Relaxed surfaces of La11B60Al6Ag (P4/mmm)

Miller indices refer to the conventional cell with roughly a = 4.2 Å, c = 50.4 Å. A slab's termination, or an adsorbate's site, needn't be the most stable one. Unless it was free, the lattice is the bulk crystal's, which may come from another functional.

A (001) slab (2 Ag, 12 Al, 120 B and 22 La atoms), relaxed in r2SCAN:
156
Lattice="5.8812 0 0 0 5.8812 0 0 0 66.2161" pbc="T T F"
Ag 2.941 0 8.063
Al 1.383 1.557 9.351
Al 4.498 1.557 9.351
Al 1.383 4.324 9.351
Al 4.498 4.324 9.351
Al 0 0 10.992
Al 2.941 2.941 10.992
La 2.941 0 12.494
La 0 2.941 12.461
B 0 0 13.141
B 2.941 2.941 13.141
B 0.881 0.881 14.412
B 5.001 0.881 14.412
B 2.059 2.06 14.412
B 3.822 2.06 14.412
B 2.059 3.821 14.412
B 3.822 3.821 14.412
B 0.881 5 14.412
B 5.001 5 14.412
B 0 0 15.664
B 2.941 2.941 15.664
La 2.941 0 16.476
La 0 2.941 16.471
B 0 0 17.327
B 2.941 2.941 17.327
B 0.881 0.882 18.573
B 5 0.882 18.573
B 2.059 2.059 18.573
B 3.822 2.059 18.573
B 2.059 3.822 18.573
B 3.822 3.822 18.573
B 0.881 4.999 18.573
B 5 4.999 18.573
B 0 0 19.818
B 2.941 2.941 19.818
La 2.941 0 20.663
La 0 2.941 20.661
B 0 0 21.48
B 2.941 2.941 21.48
B 0.882 0.882 22.726
B 4.999 0.882 22.726
B 2.059 2.058 22.726
B 3.823 2.058 22.726
B 2.059 3.823 22.726
B 3.823 3.823 22.726
B 0.882 4.999 22.726
B 4.999 4.999 22.726
B 0 0 23.972
B 2.941 2.941 23.972
La 2.941 0 24.795
La 0 2.941 24.795
B 0 0 25.634
B 2.941 2.941 25.634
B 0.882 0.882 26.879
B 4.999 0.882 26.879
B 2.059 2.059 26.879
B 3.823 2.059 26.879
B 2.059 3.823 26.879
B 3.823 3.823 26.879
B 0.882 4.999 26.879
B 4.999 4.999 26.879
B 0 0 28.124
B 2.941 2.941 28.124
La 2.941 0 28.959
La 0 2.941 28.959
B 0 0 29.786
B 2.941 2.941 29.786
B 0.882 0.882 31.032
B 4.999 0.882 31.032
B 2.059 2.059 31.032
B 3.823 2.059 31.032
B 2.059 3.823 31.032
B 3.823 3.823 31.032
B 0.882 4.999 31.032
B 4.999 4.999 31.032
B 0 0 32.277
B 2.941 2.941 32.277
La 2.941 0 33.108
La 0 2.941 33.108
B 0 0 33.939
B 2.941 2.941 33.939
B 0.882 0.882 35.184
B 4.999 0.882 35.184
B 2.059 2.059 35.184
B 3.823 2.059 35.184
B 2.059 3.823 35.184
B 3.823 3.823 35.184
B 0.882 4.999 35.184
B 4.999 4.999 35.184
B 0 0 36.43
B 2.941 2.941 36.43
La 2.941 0 37.257
La 0 2.941 37.257
B 0 0 38.092
B 2.941 2.941 38.092
B 0.882 0.882 39.337
B 4.999 0.882 39.337
B 2.059 2.059 39.337
B 3.823 2.059 39.337
B 2.059 3.823 39.337
B 3.823 3.823 39.337
B 0.882 4.999 39.337
B 4.999 4.999 39.337
B 0 0 40.582
B 2.941 2.941 40.582
La 2.941 0 41.421
La 0 2.941 41.421
B 0 0 42.244
B 2.941 2.941 42.244
B 0.882 0.882 43.49
B 4.999 0.882 43.49
B 2.058 2.059 43.49
B 3.823 2.059 43.49
B 2.058 3.823 43.49
B 3.823 3.823 43.49
B 0.882 4.999 43.49
B 4.999 4.999 43.49
B 0 0 44.736
B 2.941 2.941 44.736
La 2.941 0 45.555
La 0 2.941 45.553
B 0 0 46.398
B 2.941 2.941 46.398
B 0.882 0.881 47.643
B 4.999 0.881 47.643
B 2.059 2.059 47.643
B 3.822 2.059 47.643
B 2.059 3.822 47.643
B 3.822 3.822 47.643
B 0.882 5 47.643
B 4.999 5 47.643
B 0 0 48.889
B 2.941 2.941 48.889
La 2.941 0 49.745
La 0 2.941 49.74
B 0 0 50.553
B 2.941 2.941 50.553
B 0.881 0.881 51.804
B 5 0.881 51.804
B 2.06 2.059 51.804
B 3.821 2.059 51.804
B 2.06 3.822 51.804
B 3.821 3.822 51.804
B 0.881 5.001 51.804
B 5 5.001 51.804
B 0 0 53.075
B 2.941 2.941 53.075
La 0 2.941 53.723
La 2.941 0 53.755
Al 0 0 55.224
Al 2.941 2.941 55.224
Al 1.557 1.383 56.865
Al 4.324 1.383 56.865
Al 1.557 4.498 56.865
Al 4.324 4.498 56.865
Ag 0 2.941 58.153

A (001) slab with Ag2 beyond the crystal's formula (6 Ag, 24 Al, 240 B and 44 La atoms), relaxed in r2SCAN:
314
Lattice="4.1587 0 0 0 8.3173 0 0 0 120.0097" pbc="T T F"
Al 0 4.269 9.62
Ag 2.079 6 9.717
Al 0 1.912 10.877
Al 2.079 0.051 11.026
Ag 2.079 3.546 11.098
Al 0 6.402 11.187
Al 0 4.088 12.554
Al 0 0.099 12.685
La 2.079 6.268 14.079
La 2.079 2.07 14.153
B 0 4.154 14.73
B 0 0.019 14.794
B 0 2.919 16.026
B 1.246 4.167 16.011
B 2.912 4.167 16.011
B 0 5.412 16.006
B 0 7.075 16.035
B 1.248 0.002 16.05
B 2.911 0.002 16.05
B 0 1.253 16.058
B 0 4.172 17.264
B 0 8.315 17.296
La 2.079 2.086 18.102
La 2.079 6.241 18.091
B 0 4.169 18.933
B 0 0.001 18.954
B 1.247 0.005 20.196
B 2.912 0.005 20.196
B 0 1.252 20.192
B 0 2.918 20.183
B 1.247 4.165 20.183
B 2.912 4.165 20.183
B 0 5.41 20.187
B 0 7.075 20.196
B 0 0.006 21.439
B 0 4.163 21.429
La 2.079 2.087 22.277
La 2.079 6.24 22.277
B 0 0.006 23.1
B 0 4.163 23.093
B 1.248 0.005 24.344
B 2.911 0.005 24.344
B 0 1.252 24.344
B 0 2.916 24.341
B 1.247 4.164 24.34
B 2.911 4.164 24.34
B 0 5.411 24.341
B 0 7.075 24.343
B 0 0.005 25.589
B 0 4.164 25.586
La 2.079 2.084 26.416
La 2.079 6.242 26.415
B 0 4.163 27.248
B 0 0.005 27.25
B 1.247 0.004 28.495
B 2.911 0.004 28.495
B 0 1.252 28.495
B 0 2.916 28.494
B 1.247 4.163 28.494
B 2.911 4.163 28.494
B 0 5.41 28.494
B 0 7.075 28.495
B 0 0.004 29.74
B 0 4.163 29.739
La 2.079 2.084 30.571
La 2.079 6.242 30.571
B 0 0.004 31.402
B 0 4.163 31.401
B 1.247 0.004 32.647
B 2.911 0.004 32.647
B 0 1.251 32.647
B 0 2.915 32.647
B 1.247 4.163 32.647
B 2.911 4.163 32.647
B 0 5.41 32.647
B 0 7.074 32.647
B 0 0.004 33.892
B 0 4.162 33.892
La 2.079 2.083 34.724
La 2.079 6.242 34.724
B 0 0.003 35.554
B 0 4.162 35.554
B 1.247 0.003 36.799
B 2.911 0.003 36.799
B 0 1.251 36.799
B 0 2.915 36.799
B 1.247 4.162 36.799
B 2.911 4.162 36.799
B 0 5.409 36.799
B 0 7.074 36.799
B 0 0.003 38.045
B 0 4.162 38.045
La 2.079 2.082 38.875
La 2.079 6.241 38.875
B 0 0.003 39.706
B 0 4.162 39.706
B 1.247 0.003 40.952
B 2.911 0.003 40.952
B 0 1.25 40.952
B 0 2.914 40.952
B 1.247 4.161 40.952
B 2.911 4.161 40.952
B 0 5.409 40.952
B 0 7.073 40.952
B 0 0.003 42.197
B 0 4.161 42.197
La 2.079 2.082 43.031
La 2.079 6.24 43.031
B 0 0.002 43.859
B 0 4.161 43.859
B 1.248 0.002 45.104
B 2.911 0.002 45.104
B 0 1.249 45.104
B 0 2.914 45.104
B 1.248 4.161 45.104
B 2.911 4.161 45.104
B 0 5.408 45.104
B 0 7.072 45.104
B 0 0.002 46.35
B 0 4.161 46.35
La 2.079 2.081 47.169
La 2.079 6.24 47.168
B 0 0.002 48.013
B 0 4.16 48.013
B 1.247 0.002 49.257
B 2.912 0.002 49.257
B 0 1.248 49.257
B 0 2.914 49.257
B 1.247 4.16 49.257
B 2.912 4.16 49.257
B 0 5.407 49.257
B 0 7.072 49.257
B 0 0.001 50.503
B 0 4.16 50.503
La 2.079 2.081 51.363
La 2.079 6.239 51.363
B 0 0.001 52.164
B 0 4.16 52.164
B 1.248 0.001 53.415
B 2.911 0.001 53.415
B 0 1.249 53.415
B 0 2.912 53.415
B 1.248 4.16 53.415
B 2.911 4.16 53.415
B 0 5.407 53.415
B 0 7.07 53.415
B 0 0.001 54.678
B 0 4.16 54.678
La 2.079 2.08 55.33
La 2.079 6.239 55.33
Al 0 0.001 56.813
Al 0 4.159 56.813
Al 2.079 0 58.398
Al 0 2.08 58.399
Al 2.079 4.159 58.398
Al 0 6.239 58.399
Ag 2.079 2.079 60.005
Ag 2.079 6.238 60.005
Al 2.079 0 61.612
Al 0 2.079 61.611
Al 2.079 4.158 61.612
Al 0 6.237 61.611
Al 0 -0.001 63.196
Al 0 4.158 63.196
La 2.079 2.079 64.68
La 2.079 6.237 64.68
B 0 4.158 65.331
B 0 8.316 65.331
B 0 1.247 66.595
B 0 2.91 66.595
B 1.248 4.158 66.595
B 2.911 4.158 66.595
B 0 5.406 66.595
B 0 7.069 66.595
B 1.248 8.316 66.595
B 2.911 8.316 66.595
B 0 4.158 67.845
B 0 8.316 67.845
La 2.079 2.078 68.647
La 2.079 6.237 68.647
B 0 4.157 69.507
B 0 8.316 69.507
B 0 1.245 70.753
B 0 2.911 70.752
B 1.247 4.157 70.753
B 2.912 4.157 70.753
B 0 5.404 70.753
B 0 7.069 70.752
B 1.247 8.316 70.753
B 2.912 8.316 70.753
B 0 4.157 71.997
B 0 8.316 71.997
La 2.079 2.077 72.841
La 2.079 6.236 72.841
B 0 4.157 73.66
B 0 8.315 73.66
B 0 1.245 74.906
B 0 2.909 74.906
B 1.248 4.157 74.905
B 2.911 4.157 74.905
B 0 5.404 74.906
B 0 7.068 74.906
B 1.248 8.315 74.905
B 2.911 8.315 74.905
B 0 4.156 76.151
B 0 8.315 76.151
La 2.079 2.077 76.979
La 2.079 6.236 76.979
B 0 4.156 77.813
B 0 8.315 77.813
B 0 1.244 79.058
B 0 2.909 79.058
B 1.247 4.156 79.058
B 2.911 4.156 79.058
B 0 5.403 79.058
B 0 7.067 79.058
B 1.247 8.315 79.058
B 2.911 8.315 79.058
B 0 4.156 80.303
B 0 8.314 80.303
La 2.079 2.076 81.135
La 2.079 6.235 81.135
B 0 4.155 81.965
B 0 8.314 81.965
B 0 1.244 83.211
B 0 2.908 83.21
B 1.247 4.155 83.21
B 2.911 4.155 83.21
B 0 5.402 83.211
B 0 7.067 83.21
B 1.247 8.314 83.211
B 2.911 8.314 83.211
B 0 4.155 84.456
B 0 8.314 84.456
La 2.079 2.076 85.286
La 2.079 6.234 85.286
B 0 4.155 86.117
B 0 8.313 86.118
B 0 1.243 87.363
B 0 2.908 87.363
B 1.247 4.155 87.363
B 2.911 4.155 87.363
B 0 5.402 87.363
B 0 7.066 87.363
B 1.247 8.313 87.363
B 2.911 8.313 87.363
B 0 4.155 88.608
B 0 8.313 88.609
La 2.079 2.075 89.439
La 2.079 6.234 89.439
B 0 4.154 90.27
B 0 8.313 90.27
B 0 1.243 91.516
B 0 2.907 91.515
B 1.247 4.154 91.515
B 2.911 4.154 91.515
B 0 5.401 91.515
B 0 7.066 91.516
B 1.247 8.313 91.516
B 2.911 8.313 91.516
B 0 4.154 92.76
B 0 8.313 92.761
La 2.079 2.074 93.594
La 2.079 6.234 93.594
B 0 4.154 94.421
B 0 8.312 94.423
B 0 1.242 95.668
B 0 2.906 95.666
B 1.248 4.154 95.665
B 2.911 4.154 95.665
B 0 5.401 95.667
B 0 7.065 95.669
B 1.247 8.312 95.67
B 2.911 8.312 95.67
B 0 4.153 96.91
B 0 8.313 96.917
La 2.079 2.071 97.733
La 2.079 6.236 97.732
B 0 4.153 98.571
B 0 8.313 98.581
B 0 1.241 99.827
B 0 2.907 99.818
B 1.247 4.154 99.814
B 2.912 4.154 99.814
B 0 5.401 99.814
B 0 7.065 99.823
B 1.247 8.311 99.827
B 2.912 8.311 99.827
B 0 4.158 101.056
B 0 8.307 101.077
La 2.079 2.073 101.908
La 2.079 6.235 101.919
B 0 4.16 102.713
B 0 8.304 102.745
B 0 1.24 103.983
B 0 2.906 103.952
B 1.248 4.156 103.959
B 2.911 4.156 103.959
B 0 5.401 103.974
B 0 7.064 104.003
B 1.246 8.309 103.999
B 2.912 8.309 103.999
B 0 4.139 105.215
B 0 0.004 105.28
La 2.079 2.089 105.857
La 2.079 6.208 105.93
Al 0 4.059 107.325
Al 0 0.071 107.456
Al 0 6.074 108.822
Ag 2.079 0.613 108.912
Al 2.079 4.108 108.983
Al 0 2.247 109.133
Ag 2.079 6.476 110.293
Al 0 8.207 110.39

A (001) slab with Ag beyond the crystal's formula (2 Ag, 6 Al, 60 B and 11 La atoms), relaxed in r2SCAN:
79
Lattice="4.1587 0 0 0 4.1587 0 0 0 66.2161" pbc="T T F"
Ag 2.079 2.079 7.922
Al 2.079 0 9.426
Al 0 2.079 9.426
Al 0 0 11.014
La 2.079 2.079 12.478
B 0 0 13.146
B 1.247 0 14.413
B 2.912 0 14.413
B 0 1.247 14.413
B 0 2.912 14.413
B 0 0 15.663
La 2.079 2.079 16.476
B 0 0 17.326
B 1.247 0 18.572
B 2.912 0 18.572
B 0 1.247 18.572
B 0 2.912 18.572
B 0 0 19.817
La 2.079 2.079 20.658
B 0 0 21.48
B 1.247 0 22.726
B 2.911 0 22.726
B 0 1.247 22.726
B 0 2.911 22.726
B 0 0 23.971
La 2.079 2.079 24.8
B 0 0 25.634
B 1.247 0 26.879
B 2.911 0 26.879
B 0 1.247 26.879
B 0 2.911 26.879
B 0 0 28.124
La 2.079 2.079 28.956
B 0 0 29.786
B 1.247 0 31.031
B 2.911 0 31.031
B 0 1.247 31.031
B 0 2.911 31.031
B 0 0 32.277
La 2.079 2.079 33.108
B 0 0 33.939
B 1.247 0 35.185
B 2.911 0 35.185
B 0 1.247 35.185
B 0 2.911 35.185
B 0 0 36.43
La 2.079 2.079 37.26
B 0 0 38.092
B 1.247 0 39.337
B 2.911 0 39.337
B 0 1.247 39.337
B 0 2.911 39.337
B 0 0 40.583
La 2.079 2.079 41.416
B 0 0 42.245
B 1.247 0 43.49
B 2.911 0 43.49
B 0 1.247 43.49
B 0 2.911 43.49
B 0 0 44.736
La 2.079 2.079 45.558
B 0 0 46.399
B 1.247 0 47.644
B 2.912 0 47.644
B 0 1.247 47.644
B 0 2.912 47.644
B 0 0 48.89
La 2.079 2.079 49.74
B 0 0 50.553
B 1.247 0 51.803
B 2.912 0 51.803
B 0 1.247 51.803
B 0 2.912 51.803
B 0 0 53.07
La 2.079 2.079 53.738
Al 0 0 55.202
Al 2.079 0 56.79
Al 0 2.079 56.79
Ag 2.079 2.079 58.294

A (001) slab with Ag3Al2B60La11 beyond the crystal's formula (6 Ag, 20 Al, 240 B and 44 La atoms), relaxed in r2SCAN:
310
Lattice="4.1587 0 0 0 8.3173 0 0 0 116.7921" pbc="T T F"
Al 2.066 0.563 9.388
Al 2.066 3.595 9.388
Ag 2.066 6.238 9.731
Ag 4.145 2.079 9.764
Al 4.145 4.486 10.861
Al 4.145 7.99 10.861
La 2.066 2.079 12.544
La 2.066 6.238 12.708
B 4.145 4.207 13.128
B 4.145 8.268 13.128
B 1.232 0.004 14.429
B 2.9 0.004 14.429
B 4.145 1.246 14.392
B 4.145 2.912 14.392
B 1.232 4.154 14.429
B 2.9 4.154 14.429
B 4.145 5.403 14.469
B 4.145 7.073 14.469
B 4.145 0.021 15.681
B 4.145 4.137 15.681
La 2.066 2.079 16.478
La 2.066 6.238 16.519
B 4.145 0.014 17.342
B 4.145 4.144 17.342
B 1.234 0.002 18.589
B 2.898 0.002 18.589
B 4.145 1.248 18.595
B 4.145 2.911 18.595
B 1.234 4.157 18.589
B 2.898 4.157 18.589
B 4.145 5.404 18.585
B 4.145 7.072 18.585
B 4.145 4.16 19.834
B 4.145 8.316 19.834
La 2.066 2.079 20.676
La 2.066 6.238 20.673
B 4.145 4.16 21.496
B 4.145 8.316 21.496
B 1.234 0 22.742
B 2.898 0 22.742
B 4.145 1.247 22.741
B 4.145 2.912 22.741
B 1.234 4.158 22.742
B 2.898 4.158 22.742
B 4.145 5.406 22.743
B 4.145 7.07 22.743
B 4.145 0 23.987
B 4.145 4.159 23.987
La 2.066 2.079 24.817
La 2.066 6.238 24.817
B 4.145 0 25.648
B 4.145 4.159 25.648
B 1.234 0 26.893
B 2.898 0 26.893
B 4.145 1.247 26.894
B 4.145 2.911 26.894
B 1.234 4.159 26.893
B 2.898 4.159 26.893
B 4.145 5.406 26.893
B 4.145 7.07 26.893
B 4.145 0 28.139
B 4.145 4.159 28.139
La 2.066 2.079 28.969
La 2.066 6.238 28.97
B 4.145 0 29.8
B 4.145 4.159 29.8
B 1.234 0 31.046
B 2.898 0 31.046
B 4.145 1.247 31.045
B 4.145 2.912 31.045
B 1.234 4.159 31.046
B 2.898 4.159 31.046
B 4.145 5.406 31.045
B 4.145 7.07 31.045
B 4.145 0 32.291
B 4.145 4.159 32.291
La 2.066 2.079 33.121
La 2.066 6.238 33.121
B 4.145 0 33.952
B 4.145 4.159 33.952
B 1.234 0 35.197
B 2.898 0 35.197
B 4.145 1.247 35.198
B 4.145 2.911 35.198
B 1.234 4.159 35.197
B 2.898 4.159 35.197
B 4.145 5.406 35.198
B 4.145 7.07 35.198
B 4.145 0 36.443
B 4.145 4.159 36.443
La 2.066 2.079 37.273
La 2.066 6.238 37.273
B 4.145 0 38.104
B 4.145 4.159 38.104
B 1.234 0 39.349
B 2.898 0 39.349
B 4.145 1.247 39.349
B 4.145 2.912 39.349
B 1.234 4.159 39.349
B 2.898 4.159 39.349
B 4.145 5.406 39.35
B 4.145 7.07 39.35
B 4.145 0 40.594
B 4.145 4.159 40.594
La 2.066 2.079 41.429
La 2.066 6.238 41.429
B 4.145 0 42.256
B 4.145 4.159 42.256
B 1.234 0 43.501
B 2.898 0 43.501
B 4.145 1.247 43.501
B 4.145 2.911 43.501
B 1.234 4.159 43.501
B 2.898 4.159 43.501
B 4.145 5.406 43.501
B 4.145 7.07 43.501
B 4.145 0 44.747
B 4.145 4.159 44.747
La 2.066 2.079 45.565
La 2.066 6.238 45.565
B 4.145 0 46.409
B 4.145 4.159 46.409
B 1.234 0 47.653
B 2.898 0 47.653
B 4.145 1.247 47.653
B 4.145 2.912 47.653
B 1.234 4.159 47.653
B 2.898 4.159 47.653
B 4.145 5.405 47.653
B 4.145 7.071 47.653
B 4.145 0 48.899
B 4.145 4.159 48.899
La 2.066 2.079 49.759
La 2.066 6.238 49.759
B 4.145 0 50.56
B 4.145 4.159 50.56
B 1.235 0 51.81
B 2.897 0 51.81
B 4.145 1.248 51.81
B 4.145 2.911 51.81
B 1.235 4.159 51.81
B 2.897 4.159 51.81
B 4.145 5.406 51.81
B 4.145 7.069 51.81
B 4.145 0 53.073
B 4.145 4.159 53.073
La 2.066 2.079 53.725
La 2.066 6.238 53.725
Al 4.145 0 55.207
Al 4.145 4.159 55.207
Al 2.066 0 56.79
Al 4.145 2.079 56.791
Al 2.066 4.159 56.79
Al 4.145 6.238 56.791
Ag 2.066 2.079 58.396
Ag 2.066 6.238 58.396
Al 2.066 0 60.002
Al 4.145 2.079 60.001
Al 2.066 4.159 60.002
Al 4.145 6.238 60.001
Al 4.145 0 61.585
Al 4.145 4.159 61.585
La 2.066 2.079 63.067
La 2.066 6.238 63.067
B 4.145 0 63.719
B 4.145 4.159 63.719
B 1.235 0 64.982
B 2.897 0 64.982
B 4.145 1.248 64.982
B 4.145 2.911 64.982
B 1.235 4.159 64.982
B 2.897 4.159 64.982
B 4.145 5.406 64.982
B 4.145 7.069 64.982
B 4.145 0 66.232
B 4.145 4.159 66.232
La 2.066 2.079 67.034
La 2.066 6.238 67.033
B 4.145 0 67.894
B 4.145 4.159 67.894
B 1.234 0 69.139
B 2.898 0 69.139
B 4.145 1.247 69.139
B 4.145 2.912 69.139
B 1.234 4.159 69.139
B 2.898 4.159 69.139
B 4.145 5.405 69.139
B 4.145 7.071 69.139
B 4.145 0 70.383
B 4.145 4.159 70.383
La 2.066 2.079 71.227
La 2.066 6.238 71.227
B 4.145 0 72.045
B 4.145 4.159 72.045
B 1.234 0 73.291
B 2.898 0 73.291
B 4.145 1.247 73.291
B 4.145 2.911 73.291
B 1.234 4.159 73.291
B 2.898 4.159 73.291
B 4.145 5.406 73.291
B 4.145 7.07 73.291
B 4.145 0 74.536
B 4.145 4.159 74.536
La 2.066 2.079 75.363
La 2.066 6.238 75.363
B 4.145 0 76.198
B 4.145 4.159 76.198
B 1.234 0 77.443
B 2.898 0 77.443
B 4.145 1.247 77.443
B 4.145 2.912 77.443
B 1.234 4.159 77.443
B 2.898 4.159 77.443
B 4.145 5.406 77.443
B 4.145 7.07 77.443
B 4.145 0 78.688
B 4.145 4.159 78.688
La 2.066 2.079 79.519
La 2.066 6.238 79.52
B 4.145 0 80.349
B 4.145 4.159 80.349
B 1.234 0 81.595
B 2.898 0 81.595
B 4.145 1.247 81.595
B 4.145 2.911 81.595
B 1.234 4.159 81.595
B 2.898 4.159 81.595
B 4.145 5.406 81.595
B 4.145 7.07 81.595
B 4.145 0 82.84
B 4.145 4.159 82.84
La 2.066 2.079 83.671
La 2.066 6.238 83.671
B 4.145 0 84.501
B 4.145 4.159 84.501
B 1.234 0 85.746
B 2.898 0 85.746
B 4.145 1.247 85.747
B 4.145 2.912 85.747
B 1.234 4.159 85.746
B 2.898 4.159 85.746
B 4.145 5.406 85.747
B 4.145 7.07 85.747
B 4.145 0 86.992
B 4.145 4.159 86.992
La 2.066 2.079 87.823
La 2.066 6.238 87.823
B 4.145 0 88.653
B 4.145 4.159 88.653
B 1.234 0 89.899
B 2.898 0 89.899
B 4.145 1.247 89.899
B 4.145 2.911 89.899
B 1.234 4.159 89.899
B 2.898 4.159 89.899
B 4.145 5.406 89.899
B 4.145 7.07 89.899
B 4.145 0 91.144
B 4.145 4.159 91.144
La 2.066 2.079 91.976
La 2.066 6.238 91.975
B 4.145 0 92.805
B 4.145 4.159 92.805
B 4.145 5.406 94.05
B 4.145 7.07 94.05
B 1.234 0 94.05
B 2.898 0 94.05
B 4.145 1.247 94.051
B 4.145 2.912 94.051
B 1.234 4.158 94.05
B 2.898 4.158 94.05
B 4.145 4.16 95.296
B 4.145 8.316 95.296
La 2.066 2.079 96.116
La 2.066 6.238 96.119
B 4.145 4.16 96.958
B 4.145 8.316 96.958
B 1.234 0.002 98.203
B 2.898 0.002 98.203
B 4.145 1.248 98.197
B 4.145 2.911 98.197
B 1.234 4.157 98.203
B 2.898 4.157 98.203
B 4.145 5.404 98.207
B 4.145 7.072 98.207
B 4.145 0.014 99.45
B 4.145 4.144 99.45
La 2.066 2.079 100.314
La 2.066 6.238 100.273
B 4.145 0.021 101.111
B 4.145 4.137 101.111
B 4.145 5.403 102.323
B 4.145 7.073 102.323
B 1.232 0.004 102.363
B 2.9 0.004 102.363
B 4.145 1.246 102.4
B 4.145 2.912 102.4
B 1.232 4.154 102.363
B 2.9 4.154 102.363
B 4.145 4.207 103.664
B 4.145 8.268 103.664
La 2.066 6.238 104.084
La 2.066 2.079 104.248
Al 4.145 4.486 105.931
Al 4.145 7.99 105.931
Ag 4.145 2.079 107.028
Ag 2.066 6.238 107.061
Al 2.066 0.563 107.404
Al 2.066 3.595 107.404

A (001) slab with AgAl2 beyond the crystal's formula (2 Ag, 8 Al, 60 B and 11 La atoms), relaxed in r2SCAN:
81
Lattice="4.1587 0 0 0 4.1587 0 0 0 69.4337" pbc="T T F"
Al 0 4.107 8.929
Ag 2.079 2.028 9.302
Al 0 2.028 11.006
Al 2.079 4.107 11.006
Al 0 4.107 12.625
La 2.079 2.028 14.11
B 0 4.107 14.757
B 0 1.196 16.025
B 0 2.86 16.025
B 1.248 4.107 16.025
B 2.911 4.107 16.025
B 0 4.107 17.276
La 2.079 2.028 18.076
B 0 4.107 18.937
B 0 1.196 20.182
B 0 2.86 20.182
B 1.247 4.107 20.182
B 2.912 4.107 20.182
B 0 4.107 21.427
La 2.079 2.028 22.269
B 0 4.107 23.089
B 0 1.196 24.335
B 0 2.86 24.335
B 1.247 4.107 24.335
B 2.911 4.107 24.335
B 0 4.107 25.581
La 2.079 2.028 26.41
B 0 4.107 27.243
B 0 1.196 28.488
B 0 2.86 28.488
B 1.247 4.107 28.488
B 2.911 4.107 28.488
B 0 4.107 29.733
La 2.079 2.028 30.563
B 0 4.107 31.395
B 0 1.196 32.64
B 0 2.86 32.64
B 1.247 4.107 32.64
B 2.911 4.107 32.64
B 0 4.107 33.886
La 2.079 2.028 34.717
B 0 4.107 35.548
B 0 1.196 36.793
B 0 2.86 36.793
B 1.247 4.107 36.793
B 2.911 4.107 36.793
B 0 4.107 38.039
La 2.079 2.028 38.87
B 0 4.107 39.701
B 0 1.196 40.946
B 0 2.86 40.946
B 1.247 4.107 40.946
B 2.911 4.107 40.946
B 0 4.107 42.191
La 2.079 2.028 43.024
B 0 4.107 43.853
B 0 1.196 45.098
B 0 2.86 45.098
B 1.247 4.107 45.098
B 2.911 4.107 45.098
B 0 4.107 46.344
La 2.079 2.028 47.164
B 0 4.107 48.007
B 0 1.196 49.252
B 0 2.86 49.252
B 1.247 4.107 49.252
B 2.912 4.107 49.252
B 0 4.107 50.496
La 2.079 2.028 51.358
B 0 4.107 52.158
B 0 1.196 53.409
B 0 2.86 53.409
B 1.248 4.107 53.409
B 2.911 4.107 53.409
B 0 4.107 54.677
La 2.079 2.028 55.324
Al 0 4.107 56.808
Al 0 2.028 58.428
Al 2.079 4.107 58.428
Ag 2.079 2.028 60.132
Al 0 4.107 60.504
